Relaxed structures from a DFT study of the reaction O-H* + HfBr4 → O-HfBr3* + HBr (first ligand exchange) on hydroxylated α-Al2O3(0001), with 15.3 bridging OH per nm²

They can include metastable forms and reference structures, such as a clean host or a free molecule. Learned potentials proposed many of the starting structures, and made any amorphous part.

A slab (Al49Br3H20HfO84), relaxed in r2SCAN+rVV10 with the first 35 atoms held:
157
Lattice="12.5758 0 0 -6.2879 10.891 0 0 0 25" pbc="T T F"
Al 0.001 0 6
Al 8.085 1.556 6
Al 3.594 3.112 6
Al -0.897 4.668 6
Al 7.187 6.224 6
Al 2.696 7.78 6
Al -1.796 9.335 6
O 11.002 0.59 6.137
O 1.299 1.069 6.137
O 3.871 1.453 6.137
O 6.511 2.146 6.137
O 9.383 2.625 6.137
O -0.621 3.009 6.137
O 2.019 3.702 6.137
O 4.892 4.181 6.137
O 7.464 4.565 6.137
O -2.472 5.258 6.137
O 0.401 5.737 6.137
O 2.972 6.121 6.137
O 5.612 6.814 6.137
O -4.091 7.293 6.137
O -1.519 7.677 6.137
O 1.121 8.369 6.137
O 3.994 8.848 6.137
O 6.565 9.233 6.137
O -3.37 9.925 6.137
O -0.498 10.404 6.137
O 2.074 10.789 6.137
Al 5.391 1.038 7.002
Al 0.899 2.594 7.002
Al 8.984 4.149 7.002
Al 4.492 5.705 7.002
Al 0.001 7.261 7.002
Al -4.491 8.817 7.002
Al 3.594 10.373 7.002
Al 2.695 0.517 7.282
Al 10.778 2.072 7.281
Al 6.29 3.63 7.282
Al 1.798 5.187 7.276
Al -2.695 6.745 7.281
Al 5.392 8.299 7.28
Al 0.898 9.858 7.281
O 4.275 0.071 8.285
O 6.787 0.563 8.28
O 9.597 0.935 8.28
O -0.217 1.619 8.284
O 2.294 2.113 8.281
O 5.106 2.491 8.282
O 7.87 3.177 8.285
O 10.385 3.666 8.283
O 0.61 4.042 8.28
O 3.376 4.729 8.28
O 5.892 5.222 8.277
O 8.703 5.596 8.279
O -1.116 6.291 8.279
O 1.398 6.783 8.276
O 4.208 7.154 8.271
O 6.976 7.843 8.276
O -3.088 8.341 8.275
O -0.284 8.714 8.281
O 2.474 9.405 8.274
O 4.992 9.895 8.274
O -4.774 10.268 8.278
Al -0.903 4.668 9.14
Al 7.194 6.222 9.149
Al 2.697 7.789 9.139
Al 8.084 1.554 9.161
Al 3.597 3.105 9.15
Al -1.798 9.34 9.158
Al 6.289 10.88 9.158
Al 5.386 1.044 9.625
Al 0.886 2.568 9.6
Al 8.978 4.145 9.622
Al 4.507 5.708 9.601
Al -0.009 7.279 9.606
Al -4.485 8.815 9.614
Al 3.589 10.378 9.613
O 0.21 5.626 10.449
O 2.97 6.344 10.435
O 5.813 6.702 10.442
O 3.81 8.74 10.436
O 8.356 0.128 10.459
O 11.186 0.471 10.472
O 1.103 0.953 10.47
O 3.859 1.694 10.476
O 6.684 2.047 10.481
O 9.2 2.52 10.478
O -0.607 3.216 10.494
O 2.184 3.597 10.454
O 4.686 4.087 10.479
O 7.462 4.788 10.472
O -2.279 5.14 10.471
O 8.323 7.182 10.46
O -1.52 7.903 10.465
O 1.309 8.248 10.473
O 6.565 9.446 10.456
O -3.18 9.815 10.467
O -0.677 10.3 10.472
Al 1.806 5.208 11.244
Al 2.691 0.518 11.394
Al 10.776 2.045 11.415
Al 6.278 3.645 11.424
Al -2.679 6.746 11.408
Al 5.399 8.276 11.395
Al 0.918 9.861 11.399
Al 8.052 1.59 11.739
Al 3.569 3.179 11.733
Al -0.926 4.648 11.708
Al 7.192 6.248 11.712
Al 2.736 7.812 11.711
Al -1.795 9.361 11.733
Al 6.252 10.851 11.734
O -1.259 6.196 12.541
O 4.056 -0.001 12.619
O 6.929 0.448 12.605
O 9.586 1.097 12.572
O 2.358 2.055 12.555
O 5.074 2.699 12.603
O 7.636 3.108 12.637
H 0.996 3.403 12.614
O -2.015 3.526 12.625
O 3.064 4.683 12.64
O 6.005 5.167 12.569
O 8.714 5.771 12.589
O 1.555 6.668 12.628
O 4.239 7.347 12.551
O 6.796 7.766 12.596
O -2.922 8.228 12.614
H 7.535 8.394 12.623
O -0.244 8.871 12.574
O 2.284 9.309 12.604
O 5.104 9.734 12.571
O -4.764 10.442 12.566
H 4.798 0.623 12.678
O -0.475 1.44 12.681
H 8.371 3.741 12.696
O 0.629 4.304 12.674
H 4.493 6.419 12.663
H 0.667 7.09 12.659
H 3.044 9.912 12.673
H 0.349 1.881 12.903
H 5.308 9.387 13.443
H 7.27 0.191 13.465
H 9.776 1.286 13.491
H 2.571 1.891 13.483
H 5.238 2.914 13.522
H -1.667 3.281 13.486
H 6.164 5.008 13.502
H 8.776 6.06 13.5
H -1.242 6.252 13.504
H -2.636 8.064 13.515
H -0.094 9.078 13.499
H -4.582 10.59 13.494
Hf 2.044 5.257 14.221
Br 0.06 6.503 15.442
Br 1.727 3.055 15.509
Br 3.948 6.113 15.615
